Relaxed structures: HfLa on amorphous HfSiO4

The learned potential PET-MAD made the oxide and the electrode by melting and quenching. DFT then relaxed the atoms toward forces of 0.1 eV/Å.

A periodic stack of oxide and electrode (Hf40La20O76Si19), relaxed in r2SCAN:
155
Lattice="10.5 0 0 0 10.5 0 0 0 26.1252" pbc="T T T"
O 8.212 3.14 0.102
Si 4.778 5.281 0.067
Si 2.25 6.844 0.076
O 6.507 0.883 0.325
Hf 6.133 2.958 0.344
O 9.3 7.977 0.323
O 4.332 10.165 0.437
O 9.546 0.277 0.534
O 5.312 6.578 0.797
O 4.368 3.998 1.012
O 2.279 8.201 1.022
O 6.523 8.881 0.998
Hf 2.478 10.373 1.248
Si 5.739 10.281 1.252
O 9.377 5.737 1.406
O 0.61 3.509 1.589
O 2.552 5.837 1.557
Si 6.002 7.567 1.826
O 2.856 1.673 1.901
Si 9.648 0.34 2.133
Hf 9.28 3.727 2.116
Hf 2.517 3.576 2.182
O 6.755 3.602 2.325
O 0.726 0.04 2.581
O 7.271 6.978 2.558
Hf 9.072 7.625 2.597
O 5.612 0.13 2.798
O 9.099 1.738 2.766
O 4.803 7.994 2.812
O 8.833 9.597 2.764
Hf 2.756 7.286 2.945
O 2.913 9.388 3.269
O 0.727 7.405 3.389
O 4.393 3.186 3.74
Si 5.871 3.916 3.681
O 1.71 3.702 3.978
O 9.349 4.422 4.001
O 5.709 5.49 4.028
Hf 4.869 9.588 4.381
Hf 1.58 10.299 4.526
O 3.371 6.442 4.629
O 9.05 7.624 4.593
O 6.51 3.153 5.005
Si 0.107 7.504 4.953
O 0.652 1.446 5.064
O 3.402 0.325 5.237
Si 4.923 6.355 5.212
La 8.104 1.343 5.256
Si 1.344 2.91 5.315
O 5.945 0.489 5.395
O 5.367 7.924 5.382
Si 9.724 4.853 5.539
Hf 4.591 2.085 5.587
O 0.826 8.818 5.571
O 0.299 6.091 5.698
O 2.703 2.792 6.182
O 0.148 3.631 6.18
O 8.433 5.056 6.455
O 5.129 5.515 6.591
Hf 6.914 4.005 7.246
O 5.155 2.785 7.325
La 3.178 4.487 7.993
La 9.775 2.482 8.636
La 6.188 6.641 9.07
Hf 9.933 6.109 9.508
La 5.591 2.336 9.862
La 2.585 7.555 9.92
La 10.427 9.151 10.107
La 7.315 10.114 10.645
Hf 1.045 3.865 10.841
Hf 8.309 4.345 10.951
Hf 3.994 4.924 11.135
La 2.751 0.874 11.717
Hf 8.037 7.242 11.799
Hf 4.932 7.771 12.011
Hf 9.845 1.847 12.229
Hf 0.28 6.333 12.277
Hf 6.967 2.333 12.833
Hf 6.054 5.251 13.042
Hf 1.899 8.705 13.133
Hf 9.396 9.534 13.321
Hf 3.206 6.149 13.74
Hf 4.152 3.184 13.778
La 5.896 10.107 13.944
Hf 8.579 4.406 14.115
La 1.199 3.557 14.354
Hf 1.193 0.358 14.916
Hf 8.994 1.679 15.246
La 7.043 7.207 15.33
Hf 3.538 8.565 15.636
Hf 6.412 2.638 15.75
La 0.802 6.675 15.776
Hf 3.817 1.122 16.035
La 9.397 9.264 16.476
La 4.45 4.944 16.787
Hf 8.556 4.172 17.24
La 1.22 2.712 17.554
La 5.868 9.802 17.719
La 1.971 9.741 18.509
La 8.762 6.703 18.567
Si 4.121 1.844 18.666
La 8.886 1.379 18.877
O 4.839 3.317 19.108
O 2.58 1.884 19.448
O 4.835 0.618 19.691
Hf 6.616 3.936 19.705
O 3.612 8.553 19.998
O 7.359 2.369 20.593
O 2.102 6.152 20.652
O 4.695 6.277 20.836
Si 3.357 7.219 20.836
Hf 1.452 1.571 21.158
O 9.94 1.656 21.328
O 2.108 10.092 21.496
Hf 4.441 10.268 21.452
O 7.017 5.324 21.621
O 1.856 3.563 21.753
Si 1.553 5.152 21.849
O 5.893 8.845 21.806
O 8.297 10.014 21.934
O 3.566 1.613 21.981
O 0.001 5.493 22.149
Si 5.471 5.623 22.105
Hf 8.15 1.486 22.185
O 4.983 4.119 22.332
O 3.059 7.783 22.393
Si 7.331 8.865 22.546
O 6.052 0.843 22.619
O 8.134 7.461 22.647
Hf 8.689 5.563 22.89
Hf 3.666 3.038 23.239
O 2.56 5.415 23.151
O 1.283 1.119 23.327
O 5.01 6.498 23.426
O 8.475 3.432 23.453
Hf 1.908 9.593 23.452
Si 3.387 6.739 23.712
O 3.905 10.073 23.677
O 0.017 9.211 24.079
O 7.13 9.3 24.201
O 8.424 1.117 24.35
Hf 5.565 0.312 24.429
O 2.552 7.8 24.702
Si 1.34 1.815 24.799
O 5.069 2.236 24.752
Si 8.901 2.624 24.823
O 8.924 5.824 24.828
O 2.479 2.923 24.873
O 10.469 2.591 25.122
Hf 8.998 9.627 25.15
O 5.983 4.627 25.368
O 3.469 5.862 25.377
O 1.69 0.429 25.635
O 0.793 6.294 25.788
Si 9.717 6.417 26.076

A periodic stack of oxide and electrode (Hf40La20O76Si19), relaxed in r2SCAN:
155
Lattice="10.5 0 0 0 10.5 0 0 0 26.9797" pbc="T T T"
Si 9.111 8.836 0.221
O 2.032 3.337 0.359
O 1.645 0.52 0.507
O 8.687 10.391 0.553
Hf 7.692 4.249 0.726
O 5.971 7.929 0.733
O 4.528 1.805 0.857
Hf 0.31 4.573 1.059
O 7.417 2.226 1.331
O 2.948 7.92 1.413
Si 7.85 0.689 1.649
O 8.921 7.97 1.555
Hf 2.35 1.872 1.742
Hf 4.882 9.091 1.849
O 6.356 0.12 2.076
O 8.954 5.132 2.058
O 5.937 4.296 2.154
O 0.769 6.394 2.276
O 0.568 3.021 2.424
O 3.407 10.451 2.546
Hf 5.557 2.232 2.678
Si 2.013 7.394 2.662
O 8.765 0.719 3.052
O 3.622 2.858 3.071
Hf 9.332 6.895 3.107
O 1.354 8.817 3.2
O 1.499 0.968 3.614
O 7.404 6.63 3.686
O 5.175 8.463 3.682
Si 2.32 10.063 3.715
O 2.756 6.688 3.923
O 7.211 3.178 3.96
Hf 6.17 5.086 3.993
O 8.856 8.694 4.131
Hf 0.1 2.283 4.264
Si 8.777 10.282 4.423
O 5.188 1.427 4.487
O 9.887 6.002 5.038
Hf 6.795 8.192 4.96
O 1.496 3.367 5.127
O 2.963 9.77 5.124
Hf 3.517 2.784 5.211
O 7.313 10.252 5.163
O 9.889 0.519 5.312
O 5.096 4.01 5.295
O 5.403 6.547 5.361
Si 7.726 3.208 5.493
Hf 3.689 7.873 5.526
O 9.315 3.026 5.646
Hf 1.79 5.504 5.709
O 7.541 4.845 5.79
Si 8.757 5.945 6.217
Hf 5.622 0.558 6.315
O 1.745 7.505 6.324
O 7.997 7.371 6.425
O 5.415 8.981 6.386
O 7.031 2.182 6.51
O 3.975 1.62 6.784
Hf 4.437 5.292 6.873
O 9.2 5.501 7.702
La 8.861 1.222 7.81
Hf 2.43 7.072 8.231
Hf 5.321 7.94 8.357
La 0.636 4.393 8.794
La 9.334 7.907 8.844
La 3.881 2.529 8.999
La 7.28 4.865 9.288
La 6.351 0.43 10.339
Hf 3.552 8.864 10.524
Hf 4.059 5.949 10.631
La 0.901 0.795 10.795
Hf 1.272 6.92 11.183
Hf 6.289 7.76 11.171
Hf 9.433 3.102 11.57
Hf 1.94 3.872 11.769
La 9.053 9.296 12.035
La 6.283 3.741 12.236
Hf 9.177 5.978 12.206
La 3.43 1.075 12.805
Hf 3.751 7.544 13.294
Hf 5.893 9.653 13.516
Hf 8.307 1.281 13.73
Hf 6.712 6.727 13.934
Hf 0.631 2.232 14
Hf 1.031 5.407 14.034
La 0.8 9.149 14.459
Hf 8.686 4.105 14.603
La 3.995 4.697 14.938
Hf 9.449 6.781 15.505
Hf 8.01 9.329 15.498
La 6.184 1.81 15.807
Hf 5.17 7.968 15.97
Hf 2.267 7.264 16.339
La 3.071 0.194 16.464
La 9.3 1.542 16.866
La 0.791 4.621 17.226
La 7.159 5.713 17.808
La 10.07 8.478 18.196
La 5.902 9.877 18.429
La 3.596 7.573 19.491
O 0.622 4.838 19.839
O 8.508 4.392 20.054
O 9.03 6.961 20.077
O 8.016 9.789 20.147
O 3.099 3.569 20.266
Si 9.678 5.49 20.399
O 5.908 0.856 20.508
O 6.115 3.572 20.624
Si 1.858 4.381 20.887
Si 7.404 0.53 21.038
O 8.256 1.908 20.986
Hf 4.581 2.407 21.149
Si 7.656 3.428 21.085
Hf 7.738 8.151 21.385
O 2.393 5.84 21.453
O 9.95 5.463 21.97
O 1.16 3.5 22.053
O 2.298 8.325 22.056
O 6.157 7.52 22.425
O 7.395 10.227 22.491
O 7.887 3.891 22.612
Si 2.316 6.857 22.752
O 9.112 7.765 22.785
O 3.556 3.204 22.943
O 5.748 2.057 22.964
Hf 2.684 9.979 23.161
O 1.763 1.228 23.26
Si 1.96 2.811 23.281
Si 9.857 6.417 23.265
O 4.604 9.849 23.442
O 3.765 6.672 23.513
O 0.96 6.603 23.645
O 6.019 5.291 23.733
Si 5.389 6.849 23.669
Hf 6.094 0.384 23.955
Si 7.57 4.609 24.021
O 8.823 5.616 24.294
Hf 4.964 3.422 24.484
O 1.57 3.505 24.682
O 2.224 9.275 24.878
O 6.993 3.547 25.124
O 5.776 7.526 25.079
O 4.334 1.65 25.219
O 3.781 4.481 25.633
O 6.316 0.443 25.965
Si 2.215 4.263 25.984
O 8.062 8.258 26.092
Si 6.728 7.367 26.412
O 1.315 5.49 26.509
Si 4.837 0.826 26.554
O 7.091 5.819 26.673
O 0.141 8.726 26.753
Hf 2.036 9.26 26.823
O 9.426 3.823 26.919
O 4.117 9.919 26.933
